Relaxed structures from a DFT study of CH3NCH adsorbed on Si-terminated IrSi(011) (axes b < a < c)

They can include metastable forms and reference structures, such as a clean host or a free molecule. Learned potentials proposed many of the starting structures, and made any amorphous part.

A slab (C2H4Ir48NSi48), relaxed in rev-vdW-DF2 with the first 48 atoms held:
103
Lattice="13.176 0 0 -5.5698 11.9409 0 0 0 25" pbc="T T F"
Si 6.923 2.416 6
Si -0.296 2.818 6
Si 2.237 5.401 6
Si 8.194 5.803 6
Si -2.449 8.386 6
Si 3.507 8.788 6
Si 6.04 11.371 6
Si -1.179 11.774 6
Ir 0.398 0.6 6.788
Ir 4.62 2.107 6.788
Ir 8.888 3.585 6.788
Ir -0.066 5.092 6.788
Ir 4.201 6.571 6.788
Ir 8.423 8.078 6.788
Ir -0.485 9.556 6.788
Ir 3.737 11.063 6.788
Ir 6.696 0.194 7.05
Ir 10.963 1.672 7.05
Ir 2.009 3.179 7.05
Ir 6.277 4.657 7.05
Ir -2.677 6.164 7.05
Ir 1.59 7.643 7.05
Ir 5.812 9.15 7.05
Ir -3.096 10.628 7.05
Si 2.703 0.961 7.837
Si 8.66 1.364 7.837
Si 11.193 3.947 7.837
Si 3.973 4.349 7.837
Si 6.506 6.932 7.837
Si -0.713 7.334 7.837
Si 1.82 9.917 7.837
Si 7.777 10.319 7.837
Si 12.434 0.724 8.916
Si 5.215 1.126 8.916
Si 7.747 3.709 8.916
Si 0.528 4.111 8.916
Si 3.061 6.694 8.916
Si 9.018 7.096 8.916
Si -1.625 9.68 8.916
Si 4.331 10.082 8.916
Ir 10.131 0.415 9.704
Ir 1.222 1.894 9.704
Ir 5.444 3.401 9.704
Ir 9.712 4.879 9.704
Ir 0.758 6.386 9.704
Ir 5.025 7.864 9.704
Ir -3.929 9.371 9.704
Ir 0.339 10.849 9.704
Ir 7.524 1.51 9.913
Ir -1.375 2.98 9.914
Ir 2.834 4.486 9.913
Ir -1.849 7.473 9.913
Ir 2.429 8.948 9.912
Ir 6.636 10.46 9.912
Ir -2.26 11.933 9.912
Ir 7.111 5.961 9.984
Si 3.501 2.281 10.737
Si 9.506 2.654 10.737
Si 4.815 5.634 10.728
Si 7.307 8.266 10.738
Si 0.131 8.622 10.739
Si 2.628 11.232 10.739
Si -4.553 11.609 10.748
Si -1.175 5.261 10.752
Si 0.111 2.145 11.888
Si 6.113 2.533 11.88
Si 8.622 5.139 11.874
Si 1.458 5.476 11.881
Si 3.923 8.117 11.874
Si -3.229 8.474 11.886
Si -0.771 11.093 11.878
Si 5.257 11.463 11.88
Ir 6.845 0.301 12.579
Ir 10.981 1.852 12.586
Ir 2.151 3.265 12.613
Ir -2.516 6.267 12.61
Ir 1.623 7.815 12.57
Ir 5.957 9.258 12.601
Ir -3.074 10.811 12.597
Ir 4.192 1.341 12.762
Ir 8.396 2.877 12.816
Ir -0.486 4.337 12.815
Ir 6.367 4.807 12.757
Ir 3.71 5.841 12.777
Ir 7.992 7.328 12.778
Ir -0.986 8.855 12.807
Ir 3.313 10.308 12.801
Ir 7.492 11.84 12.807
Si 9.1 0.642 13.415
Si 1.863 1.058 13.426
Si 10.365 4.047 13.42
Si -0.257 6.62 13.416
Si 5.634 7.065 13.426
Si 8.222 9.598 13.408
Si 0.987 10.019 13.406
Si 4.334 3.61 13.544
C 6.385 4.242 14.675
N 5.283 3.675 15.116
H 7.228 4.361 15.375
H 4.908 2.028 16.355
C 5.073 3.113 16.441
H 4.186 3.569 16.903
H 5.953 3.3 17.071

A slab (C2H4Ir48NSi48), relaxed in rev-vdW-DF2 with the first 48 atoms held:
103
Lattice="13.176 0 0 -5.5698 11.9409 0 0 0 25" pbc="T T F"
Si 6.923 2.416 6
Si -0.296 2.818 6
Si 2.237 5.401 6
Si 8.194 5.803 6
Si -2.449 8.386 6
Si 3.507 8.788 6
Si 6.04 11.371 6
Si -1.179 11.774 6
Ir 0.398 0.6 6.788
Ir 4.62 2.107 6.788
Ir 8.888 3.585 6.788
Ir -0.066 5.092 6.788
Ir 4.201 6.571 6.788
Ir 8.423 8.078 6.788
Ir -0.485 9.556 6.788
Ir 3.737 11.063 6.788
Ir 6.696 0.194 7.05
Ir 10.963 1.672 7.05
Ir 2.009 3.179 7.05
Ir 6.277 4.657 7.05
Ir -2.677 6.164 7.05
Ir 1.59 7.643 7.05
Ir 5.812 9.15 7.05
Ir -3.096 10.628 7.05
Si 2.703 0.961 7.837
Si 8.66 1.364 7.837
Si 11.193 3.947 7.837
Si 3.973 4.349 7.837
Si 6.506 6.932 7.837
Si -0.713 7.334 7.837
Si 1.82 9.917 7.837
Si 7.777 10.319 7.837
Si 12.434 0.724 8.916
Si 5.215 1.126 8.916
Si 7.747 3.709 8.916
Si 0.528 4.111 8.916
Si 3.061 6.694 8.916
Si 9.018 7.096 8.916
Si -1.625 9.68 8.916
Si 4.331 10.082 8.916
Ir 10.131 0.415 9.704
Ir 1.222 1.894 9.704
Ir 5.444 3.401 9.704
Ir 9.712 4.879 9.704
Ir 0.758 6.386 9.704
Ir 5.025 7.864 9.704
Ir -3.929 9.371 9.704
Ir 0.339 10.849 9.704
Ir 7.526 1.5 9.912
Ir 2.833 4.483 9.904
Ir 7.11 5.955 9.91
Ir -1.855 7.492 9.898
Ir 2.426 8.945 9.902
Ir 6.636 10.456 9.91
Ir -2.263 11.924 9.906
Ir -1.349 3.019 10.008
Si 3.522 2.261 10.723
Si -1.187 5.314 10.692
Si 4.812 5.631 10.727
Si 7.31 8.238 10.726
Si 0.13 8.624 10.727
Si 2.626 11.225 10.733
Si -4.556 11.588 10.732
Si 9.507 2.635 10.755
Si 0.073 2.01 11.869
Si 6.119 2.455 11.879
Si 8.562 5.072 11.874
Si 1.394 5.431 11.868
Si 3.884 8.066 11.871
Si -3.268 8.409 11.871
Si -0.791 11.062 11.879
Si 5.226 11.413 11.89
Ir 2.137 3.194 12.534
Ir -2.529 6.181 12.524
Ir 1.567 7.776 12.534
Ir 6.826 0.238 12.578
Ir 10.931 1.772 12.633
Ir 6.253 4.798 12.568
Ir 5.939 9.189 12.57
Ir -3.1 10.752 12.561
Ir -0.532 4.144 12.746
Ir 4.18 1.301 12.782
Ir 8.341 2.842 12.795
Ir 3.639 5.819 12.774
Ir 7.973 7.261 12.77
Ir -1.042 8.811 12.774
Ir 3.278 10.242 12.774
Ir 7.471 11.763 12.801
Si 9.065 0.576 13.423
Si 1.852 0.989 13.415
Si 4.375 3.588 13.39
Si 10.299 4.011 13.437
Si 5.624 6.981 13.405
Si 8.2 9.532 13.414
Si 0.95 9.951 13.409
Si -0.348 6.628 13.457
C 0.021 4.503 14.636
N 0.048 5.755 15.02
H 0.303 3.72 15.358
H 1.368 6.877 16.195
C 0.472 6.251 16.321
H -0.327 6.862 16.764
H 0.702 5.408 16.987

A slab (C2H4Ir48NSi48), relaxed in rev-vdW-DF2 with the first 48 atoms held:
103
Lattice="13.176 0 0 -5.5698 11.9409 0 0 0 25" pbc="T T F"
Si 6.923 2.416 6
Si -0.296 2.818 6
Si 2.237 5.401 6
Si 8.194 5.803 6
Si -2.449 8.386 6
Si 3.507 8.788 6
Si 6.04 11.371 6
Si -1.179 11.774 6
Ir 0.398 0.6 6.788
Ir 4.62 2.107 6.788
Ir 8.888 3.585 6.788
Ir -0.066 5.092 6.788
Ir 4.201 6.571 6.788
Ir 8.423 8.078 6.788
Ir -0.485 9.556 6.788
Ir 3.737 11.063 6.788
Ir 6.696 0.194 7.05
Ir 10.963 1.672 7.05
Ir 2.009 3.179 7.05
Ir 6.277 4.657 7.05
Ir -2.677 6.164 7.05
Ir 1.59 7.643 7.05
Ir 5.812 9.15 7.05
Ir -3.096 10.628 7.05
Si 2.703 0.961 7.837
Si 8.66 1.364 7.837
Si 11.193 3.947 7.837
Si 3.973 4.349 7.837
Si 6.506 6.932 7.837
Si -0.713 7.334 7.837
Si 1.82 9.917 7.837
Si 7.777 10.319 7.837
Si 12.434 0.724 8.916
Si 5.215 1.126 8.916
Si 7.747 3.709 8.916
Si 0.528 4.111 8.916
Si 3.061 6.694 8.916
Si 9.018 7.096 8.916
Si -1.625 9.68 8.916
Si 4.331 10.082 8.916
Ir 10.131 0.415 9.704
Ir 1.222 1.894 9.704
Ir 5.444 3.401 9.704
Ir 9.712 4.879 9.704
Ir 0.758 6.386 9.704
Ir 5.025 7.864 9.704
Ir -3.929 9.371 9.704
Ir 0.339 10.849 9.704
Ir 7.519 1.498 9.909
Ir -1.378 2.968 9.905
Ir 2.843 4.489 9.916
Ir -1.853 7.468 9.904
Ir 2.423 8.938 9.91
Ir 6.637 10.483 9.931
Ir -2.261 11.926 9.915
Ir 7.14 5.984 9.986
Si 7.308 8.295 10.648
Si 3.505 2.27 10.736
Si 9.506 2.634 10.725
Si -1.172 5.245 10.727
Si 4.819 5.621 10.747
Si 0.123 8.616 10.728
Si 2.626 11.22 10.723
Si -4.53 11.599 10.734
Si 0.092 2.109 11.878
Si 6.101 2.429 11.885
Si 8.566 5.004 11.872
Si 1.415 5.428 11.876
Si 3.883 8.024 11.889
Si -3.289 8.411 11.868
Si -0.811 11.04 11.88
Si 5.215 11.398 11.862
Ir -2.563 6.189 12.534
Ir 5.926 9.169 12.495
Ir 6.82 0.219 12.564
Ir 10.957 1.794 12.561
Ir 2.138 3.224 12.586
Ir 6.235 4.734 12.586
Ir 7.889 7.162 12.612
Ir 1.566 7.772 12.563
Ir -3.116 10.735 12.611
Ir 4.155 1.274 12.771
Ir 8.352 2.801 12.785
Ir -0.521 4.283 12.79
Ir 3.643 5.807 12.784
Ir -1.044 8.793 12.782
Ir 3.28 10.236 12.767
Ir 7.454 11.793 12.753
Si 9.079 0.57 13.408
Si 1.821 1.002 13.414
Si 4.384 3.546 13.435
Si 10.326 3.979 13.418
Si -0.314 6.564 13.4
Si 8.154 9.582 13.398
Si 0.937 9.954 13.405
Si 5.605 6.882 13.558
C 6.199 8.361 14.519
N 7.697 8.266 14.555
H 5.755 8.921 15.353
H 9.426 7.723 15.605
C 8.339 7.748 15.761
H 7.977 6.728 15.964
H 8.103 8.399 16.62

A slab (C2H4Ir48NSi48), relaxed in rev-vdW-DF2 with the first 48 atoms held:
103
Lattice="13.176 0 0 -5.5698 11.9409 0 0 0 25" pbc="T T F"
Si 6.923 2.416 6
Si -0.296 2.818 6
Si 2.237 5.401 6
Si 8.194 5.803 6
Si -2.449 8.386 6
Si 3.507 8.788 6
Si 6.04 11.371 6
Si -1.179 11.774 6
Ir 0.398 0.6 6.788
Ir 4.62 2.107 6.788
Ir 8.888 3.585 6.788
Ir -0.066 5.092 6.788
Ir 4.201 6.571 6.788
Ir 8.423 8.078 6.788
Ir -0.485 9.556 6.788
Ir 3.737 11.063 6.788
Ir 6.696 0.194 7.05
Ir 10.963 1.672 7.05
Ir 2.009 3.179 7.05
Ir 6.277 4.657 7.05
Ir -2.677 6.164 7.05
Ir 1.59 7.643 7.05
Ir 5.812 9.15 7.05
Ir -3.096 10.628 7.05
Si 2.703 0.961 7.837
Si 8.66 1.364 7.837
Si 11.193 3.947 7.837
Si 3.973 4.349 7.837
Si 6.506 6.932 7.837
Si -0.713 7.334 7.837
Si 1.82 9.917 7.837
Si 7.777 10.319 7.837
Si 12.434 0.724 8.916
Si 5.215 1.126 8.916
Si 7.747 3.709 8.916
Si 0.528 4.111 8.916
Si 3.061 6.694 8.916
Si 9.018 7.096 8.916
Si -1.625 9.68 8.916
Si 4.331 10.082 8.916
Ir 10.131 0.415 9.704
Ir 1.222 1.894 9.704
Ir 5.444 3.401 9.704
Ir 9.712 4.879 9.704
Ir 0.758 6.386 9.704
Ir 5.025 7.864 9.704
Ir -3.929 9.371 9.704
Ir 0.339 10.849 9.704
Ir -1.369 2.975 9.911
Ir 2.838 4.488 9.913
Ir 7.113 5.959 9.911
Ir -1.851 7.472 9.914
Ir 2.424 8.942 9.909
Ir 6.64 10.458 9.91
Ir -2.259 11.934 9.915
Ir 7.517 1.494 9.964
Si 3.505 2.275 10.741
Si 9.546 2.639 10.707
Si -1.178 5.26 10.744
Si 4.82 5.635 10.745
Si 7.318 8.241 10.735
Si 0.13 8.619 10.732
Si 2.647 11.221 10.719
Si -4.558 11.607 10.744
Si 0.105 2.136 11.882
Si 6.111 2.5 11.856
Si 8.601 5.138 11.88
Si 1.447 5.461 11.881
Si 3.91 8.095 11.875
Si -3.239 8.462 11.884
Si -0.782 11.104 11.882
Si 5.253 11.464 11.876
Ir 10.979 1.841 12.606
Ir 2.154 3.261 12.597
Ir 6.295 4.827 12.59
Ir -2.532 6.254 12.604
Ir 1.607 7.79 12.572
Ir 5.949 9.242 12.57
Ir -3.085 10.797 12.589
Ir 8.371 2.865 12.692
Ir 6.812 0.328 12.761
Ir 4.178 1.349 12.808
Ir -0.501 4.324 12.798
Ir 3.687 5.857 12.806
Ir 7.99 7.318 12.803
Ir -0.993 8.848 12.797
Ir 3.31 10.313 12.766
Ir 7.484 11.829 12.811
Si 1.847 1.049 13.424
Si 4.408 3.628 13.42
Si 10.325 4.02 13.414
Si -0.275 6.598 13.409
Si 5.661 7.024 13.413
Si 8.207 9.595 13.413
Si 1.008 9.955 13.374
Si 9.165 0.628 13.545
C 7.008 0.712 14.725
N 8.238 0.789 15.174
H 6.184 0.895 15.435
C 8.639 1.094 16.537
H 9.268 1.997 16.54
H 9.228 0.259 16.943
H 7.754 1.26 17.166
